Relaxed structures from a DFT study of HBr adsorbed on fluorinated α-Al2O3(0001), with 15.3 bridging F per nm²

They can include metastable forms and reference structures, such as a clean host or a free molecule. Learned potentials proposed many of the starting structures, and made any amorphous part.

A slab (Al42BrF42HO42), relaxed in r2SCAN+rVV10 with the first 28 atoms held:
128
Lattice="12.5758 0 0 -6.2879 10.891 0 0 0 23" pbc="T T F"
F 10.91 0.639 5
F 1.387 1.123 5.001
F 3.873 1.349 5.001
F 6.419 2.195 5.001
F 9.472 2.679 5
F -0.618 2.905 5
F 1.928 3.751 5
F 4.981 4.235 5
F 7.466 4.461 5
F -2.563 5.307 5
F 0.489 5.791 5
F 2.975 6.017 5
F 5.521 6.863 5
F -4.002 7.347 5
F -1.516 7.573 5
F 1.03 8.419 5.001
F 4.082 8.903 5
F 6.568 9.129 5
F -3.462 9.975 5
F -0.409 10.459 5
F 2.077 10.684 5
Al 5.391 1.038 5.824
Al 0.899 2.593 5.824
Al 8.984 4.149 5.824
Al 4.492 5.705 5.824
Al 0.001 7.261 5.824
Al -4.49 8.817 5.824
Al 3.594 10.373 5.824
Al 2.696 0.518 6.153
Al 10.78 2.074 6.152
Al 6.289 3.631 6.152
Al 1.798 5.186 6.152
Al -2.694 6.742 6.152
Al 5.391 8.298 6.152
Al 0.899 9.854 6.153
O 4.28 0.076 7.066
O 6.778 0.556 7.066
O 9.605 0.924 7.066
O -0.212 1.632 7.066
O 2.287 2.112 7.066
O 5.113 2.48 7.066
O 7.873 3.188 7.066
O 10.371 3.668 7.065
O 0.622 4.036 7.065
O 3.382 4.744 7.065
O 5.88 5.224 7.066
O 8.706 5.592 7.065
O -1.109 6.3 7.066
O 1.388 6.779 7.066
O 4.215 7.147 7.065
O 6.975 7.856 7.065
O -3.102 8.336 7.065
O -0.276 8.703 7.066
O 2.483 9.412 7.066
O 4.982 9.892 7.066
O -4.768 10.259 7.066
Al 0.001 0 7.881
Al 8.085 1.556 7.882
Al 3.594 3.112 7.88
Al -0.898 4.667 7.879
Al 7.187 6.224 7.881
Al 2.696 7.78 7.881
Al -1.796 9.335 7.882
Al 5.391 1.037 8.426
Al 0.899 2.593 8.424
Al 8.982 4.15 8.425
Al 4.494 5.706 8.425
Al 0.001 7.261 8.426
Al -4.491 8.817 8.425
Al 3.594 10.372 8.426
O 8.362 0.113 9.242
O 11.189 0.483 9.242
O 1.113 0.961 9.241
O 3.87 1.669 9.241
O 6.697 2.039 9.242
O 9.197 2.518 9.241
O -0.621 3.225 9.24
O 2.205 3.595 9.241
O 4.706 4.074 9.242
O 7.463 4.781 9.241
O -2.286 5.151 9.241
O 0.215 5.628 9.244
O 2.973 6.336 9.241
O 5.799 6.706 9.241
O 8.299 7.185 9.241
O -1.519 7.892 9.242
O 1.308 8.261 9.242
O 3.807 8.74 9.242
O 6.565 9.448 9.241
O -3.184 9.818 9.241
O -0.684 10.296 9.242
Al 2.695 0.518 10.161
Al 10.779 2.075 10.16
Al 6.29 3.631 10.164
Al 1.8 5.187 10.158
Al -2.695 6.744 10.163
Al 5.39 8.298 10.164
Al 0.899 9.854 10.164
Al 8.086 1.556 10.478
Al 3.597 3.112 10.474
Al -0.902 4.67 10.472
Al 7.187 6.224 10.477
Al 2.695 7.779 10.477
Al -1.796 9.337 10.478
Al -6.287 10.889 10.477
F 7.057 0.401 11.31
F 9.603 1.243 11.308
F -0.48 1.474 11.306
F 2.56 1.962 11.307
F 5.109 2.798 11.309
F 7.601 3.025 11.31
F -1.923 3.512 11.311
F 0.615 4.346 11.313
F 3.103 4.577 11.312
F 6.158 5.069 11.309
F 8.702 5.91 11.309
F -1.382 6.137 11.309
F 1.665 6.62 11.308
F 4.21 7.464 11.31
F 6.701 7.693 11.31
F -2.825 8.181 11.31
F -0.281 9.022 11.31
F 2.209 9.247 11.311
F 5.258 9.737 11.309
F -4.772 10.58 11.309
F -2.282 10.807 11.308
H 0.888 2.805 13.077
Br 0.929 2.366 14.426

A slab (Al42BrF42HO42), relaxed in r2SCAN+rVV10 with the first 28 atoms held:
128
Lattice="12.5758 0 0 -6.2879 10.891 0 0 0 23" pbc="T T F"
F 10.91 0.639 5
F 1.387 1.123 5.001
F 3.873 1.349 5.001
F 6.419 2.195 5.001
F 9.472 2.679 5
F -0.618 2.905 5
F 1.928 3.751 5
F 4.981 4.235 5
F 7.466 4.461 5
F -2.563 5.307 5
F 0.489 5.791 5
F 2.975 6.017 5
F 5.521 6.863 5
F -4.002 7.347 5
F -1.516 7.573 5
F 1.03 8.419 5.001
F 4.082 8.903 5
F 6.568 9.129 5
F -3.462 9.975 5
F -0.409 10.459 5
F 2.077 10.684 5
Al 5.391 1.038 5.824
Al 0.899 2.593 5.824
Al 8.984 4.149 5.824
Al 4.492 5.705 5.824
Al 0.001 7.261 5.824
Al -4.49 8.817 5.824
Al 3.594 10.373 5.824
Al 2.696 0.518 6.153
Al 10.78 2.075 6.153
Al 6.289 3.631 6.152
Al 1.797 5.187 6.152
Al -2.694 6.742 6.152
Al 5.39 8.299 6.152
Al 0.899 9.854 6.153
O 4.28 0.076 7.066
O 6.778 0.556 7.066
O 9.605 0.924 7.066
O -0.212 1.632 7.066
O 2.287 2.112 7.066
O 5.114 2.48 7.066
O 7.873 3.188 7.066
O 10.371 3.668 7.066
O 0.622 4.036 7.066
O 3.381 4.744 7.065
O 5.88 5.224 7.066
O 8.706 5.591 7.066
O -1.11 6.3 7.066
O 1.389 6.78 7.066
O 4.215 7.147 7.066
O 6.975 7.856 7.066
O -3.103 8.336 7.066
O -0.276 8.703 7.066
O 2.483 9.412 7.066
O 4.982 9.892 7.066
O -4.767 10.259 7.066
Al 0.001 0 7.882
Al 8.086 1.556 7.882
Al 3.594 3.112 7.878
Al -0.898 4.668 7.882
Al 7.187 6.224 7.881
Al 2.696 7.78 7.881
Al -1.796 9.335 7.882
Al 5.391 1.036 8.426
Al 0.899 2.593 8.426
Al 8.983 4.149 8.427
Al 4.492 5.706 8.425
Al 0 7.262 8.426
Al -4.49 8.817 8.426
Al 3.594 10.373 8.426
O 8.361 0.113 9.242
O 11.188 0.483 9.242
O 1.112 0.961 9.242
O 3.87 1.668 9.242
O 6.696 2.039 9.242
O 9.197 2.518 9.243
O -0.621 3.225 9.242
O 2.207 3.595 9.244
O 4.705 4.073 9.242
O 7.462 4.78 9.244
O -2.286 5.15 9.242
O 0.214 5.629 9.241
O 2.972 6.335 9.241
O 5.8 6.706 9.241
O 8.299 7.184 9.242
O -1.519 7.892 9.242
O 1.307 8.261 9.243
O 3.807 8.74 9.241
O 6.566 9.448 9.241
O -3.184 9.817 9.242
O -0.684 10.296 9.242
Al 2.694 0.517 10.164
Al 10.78 2.075 10.165
Al 6.289 3.63 10.162
Al 1.795 5.188 10.16
Al -2.694 6.742 10.164
Al 5.392 8.299 10.161
Al 0.899 9.854 10.165
Al 0 0 10.478
Al 8.085 1.557 10.478
Al 3.594 3.107 10.471
Al -0.897 4.668 10.478
Al 7.188 6.225 10.477
Al 2.695 7.781 10.478
Al -1.795 9.335 10.478
F 7.055 0.402 11.311
F 9.6 1.244 11.312
F -0.485 1.469 11.311
F 2.565 1.957 11.31
F 5.106 2.802 11.313
F 7.597 3.026 11.311
F -1.926 3.513 11.312
F 0.621 4.354 11.309
F 3.116 4.58 11.314
F 6.152 5.072 11.312
F 8.701 5.909 11.311
F -1.383 6.136 11.311
F 1.67 6.621 11.31
F 4.213 7.458 11.302
F 6.701 7.692 11.31
F -2.825 8.18 11.311
F -0.281 9.022 11.311
F 2.211 9.249 11.311
F 5.258 9.734 11.309
F -4.773 10.577 11.311
F -2.282 10.804 11.31
H 4.032 5.603 13.248
Br 3.766 6.243 14.486

A slab (Al42BrF42HO42), relaxed in r2SCAN+rVV10 with the first 28 atoms held:
128
Lattice="12.5758 0 0 -6.2879 10.891 0 0 0 23" pbc="T T F"
F 10.91 0.639 5
F 1.387 1.123 5.001
F 3.873 1.349 5.001
F 6.419 2.195 5.001
F 9.472 2.679 5
F -0.618 2.905 5
F 1.928 3.751 5
F 4.981 4.235 5
F 7.466 4.461 5
F -2.563 5.307 5
F 0.489 5.791 5
F 2.975 6.017 5
F 5.521 6.863 5
F -4.002 7.347 5
F -1.516 7.573 5
F 1.03 8.419 5.001
F 4.082 8.903 5
F 6.568 9.129 5
F -3.462 9.975 5
F -0.409 10.459 5
F 2.077 10.684 5
Al 5.391 1.038 5.824
Al 0.899 2.593 5.824
Al 8.984 4.149 5.824
Al 4.492 5.705 5.824
Al 0.001 7.261 5.824
Al -4.49 8.817 5.824
Al 3.594 10.373 5.824
Al 2.696 0.519 6.153
Al 10.78 2.075 6.152
Al 6.289 3.631 6.153
Al 1.797 5.186 6.152
Al -2.694 6.742 6.152
Al 5.39 8.298 6.152
Al 0.899 9.854 6.152
O 4.28 0.076 7.066
O 6.778 0.556 7.066
O 9.605 0.924 7.066
O -0.211 1.632 7.066
O 2.287 2.112 7.067
O 5.113 2.48 7.066
O 7.873 3.188 7.066
O 10.371 3.668 7.065
O 0.622 4.035 7.066
O 3.381 4.744 7.066
O 5.88 5.224 7.066
O 8.707 5.592 7.065
O -1.11 6.3 7.066
O 1.389 6.78 7.066
O 4.215 7.148 7.066
O 6.975 7.856 7.066
O -3.103 8.336 7.065
O -0.276 8.704 7.066
O 2.483 9.412 7.066
O 4.982 9.891 7.065
O -4.767 10.259 7.066
Al 0 0 7.879
Al 8.085 1.556 7.882
Al 3.594 3.112 7.881
Al -0.897 4.668 7.881
Al 7.187 6.224 7.881
Al 2.695 7.779 7.881
Al -1.795 9.335 7.88
Al 5.392 1.038 8.425
Al 0.899 2.594 8.426
Al 8.983 4.149 8.426
Al 4.492 5.705 8.426
Al 0.001 7.261 8.426
Al -4.491 8.816 8.424
Al 3.593 10.373 8.425
O 8.362 0.113 9.241
O 11.188 0.483 9.241
O 1.113 0.96 9.244
O 3.871 1.668 9.241
O 6.697 2.039 9.241
O 9.197 2.517 9.241
O -0.621 3.225 9.242
O 2.206 3.594 9.242
O 4.705 4.073 9.242
O 7.463 4.78 9.241
O -2.285 5.15 9.241
O 0.214 5.629 9.241
O 2.972 6.336 9.242
O 5.799 6.706 9.242
O 8.299 7.185 9.241
O -1.52 7.893 9.241
O 1.308 8.262 9.242
O 3.807 8.741 9.241
O 6.565 9.449 9.241
O -3.184 9.818 9.241
O -0.684 10.297 9.242
Al 2.698 0.519 10.158
Al 10.779 2.077 10.164
Al 6.288 3.631 10.164
Al 1.797 5.186 10.164
Al -2.694 6.741 10.161
Al 5.389 8.298 10.16
Al 0.901 9.854 10.164
Al 12.572 0.002 10.472
Al 8.085 1.557 10.477
Al 3.593 3.112 10.478
Al -0.897 4.669 10.478
Al 7.187 6.222 10.477
Al 2.696 7.779 10.478
Al -1.792 9.336 10.474
F 7.056 0.401 11.31
F 9.601 1.242 11.309
F -0.484 1.469 11.309
F 2.563 1.953 11.308
F 5.108 2.797 11.31
F 7.599 3.025 11.31
F -1.927 3.514 11.31
F 0.617 4.354 11.31
F 3.108 4.58 11.311
F 6.156 5.069 11.309
F 8.702 5.912 11.309
F -1.384 6.14 11.308
F 1.667 6.625 11.31
F 4.213 7.466 11.308
F 6.706 7.698 11.306
F -2.83 8.185 11.306
F -0.28 9.021 11.309
F 2.212 9.249 11.31
F 5.263 9.736 11.311
F -4.775 10.57 11.313
F -2.287 10.8 11.312
H -4.52 9.026 13.076
Br -4.462 8.588 14.424
